Relaxed structures: Al0.0625Ga0.9375As0.4375Sb0.5625/In0.25Ga0.75As0.75Sb0.25 on InP(001)

Each layer is strained to the substrate's lattice, and an alloy is one quasirandom cell.

A superlattice of the two layers (Al2As28Ga42In4Sb20), relaxed in r2SCAN:
96
Lattice="8.3226 0 0 0 8.3226 0 0 0 35.3849" pbc="T T T"
Ga 4.186 4.204 0.604
Ga 4.09 8.288 0.637
Ga 8.295 4.168 0.838
Ga 0.124 8.319 0.84
As 2.162 8.298 2.222
Sb 6.21 8.306 2.212
Sb 2.146 4.18 2.261
Sb 6.173 4.188 2.319
Al 2.209 1.953 3.698
Ga 6.121 2.042 3.795
Ga 2.119 6.347 3.769
Ga 6.22 6.293 3.869
Sb 0.014 2.039 5.204
As 4.138 2.018 5.229
As 0.023 6.313 5.18
As 4.148 6.296 5.224
Ga 4.147 4.163 6.503
Ga 0.013 4.289 6.575
Ga 4.159 8.309 6.689
Ga 0.001 8.224 6.757
Sb 2.106 4.192 8.112
Sb 6.217 4.193 8.11
As 2.105 8.281 8.105
As 6.216 8.28 8.107
Ga 2.082 1.97 9.513
Ga 6.242 1.959 9.537
Ga 2.177 6.344 9.623
Ga 6.137 6.356 9.645
Sb 0.019 2.011 11.108
Sb 4.145 2.034 11.107
Sb 0.013 6.304 11.118
As 4.14 6.318 11.101
Ga 4.148 4.288 12.491
Ga 0.011 4.157 12.592
Ga 4.088 8.222 12.669
Ga 0.105 8.319 12.783
Sb 2.11 4.182 14.136
Sb 6.212 4.2 14.1
As 2.129 8.278 14.198
Sb 6.222 8.291 14.207
Al 2.2 1.977 15.614
Ga 6.119 2.12 15.665
Ga 2.075 6.306 15.709
Ga 6.255 6.208 15.775
As 4.151 2.089 17.116
Sb 8.316 2.073 17.107
As 4.158 6.23 17.09
As 0.003 6.246 17.153
Ga 4.239 8.303 18.438
Ga 4.127 4.183 18.509
Ga 0.018 4.244 18.606
Ga 8.212 8.234 18.613
As 6.199 4.19 19.895
As 2.107 4.195 19.981
Sb 2.139 8.293 19.987
As 6.152 8.288 19.981
Ga 6.141 2.121 21.28
Ga 2.177 2.179 21.4
Ga 6.125 6.193 21.369
Ga 2.192 6.145 21.494
Sb 8.284 2.056 22.791
As 4.195 2.205 22.801
As 4.197 6.103 22.917
Sb 8.281 6.285 22.892
In 4.236 0.034 24.293
Ga 8.206 0.056 24.444
Ga 4.192 4.102 24.405
In 0 4.123 24.591
Sb 2.009 0.084 25.942
As 6.281 0.107 25.946
As 2.226 4.06 25.964
As 6.113 4.062 25.954
Ga 6.224 2.103 27.422
In 6.229 6.233 27.411
Ga 2.105 2.158 27.52
In 2.097 6.152 27.534
As 4.201 2.095 28.875
As 8.288 2.138 28.864
As 4.208 6.229 29.046
As 8.28 6.202 29.043
Ga 4.243 0.041 30.266
Ga 8.228 0.049 30.274
Ga 4.204 4.124 30.346
Ga 8.283 4.124 30.398
Sb 2.092 0.034 31.733
As 6.215 0.033 31.727
As 2.115 4.133 31.71
As 6.212 4.134 31.801
Ga 2.156 6.139 33.141
Ga 6.169 6.267 33.117
Ga 6.152 2.061 33.181
Ga 2.18 2.191 33.214
Sb 0.006 6.234 34.647
As 4.157 6.245 34.569
Sb 0.009 2.092 34.676
As 4.163 2.088 34.657
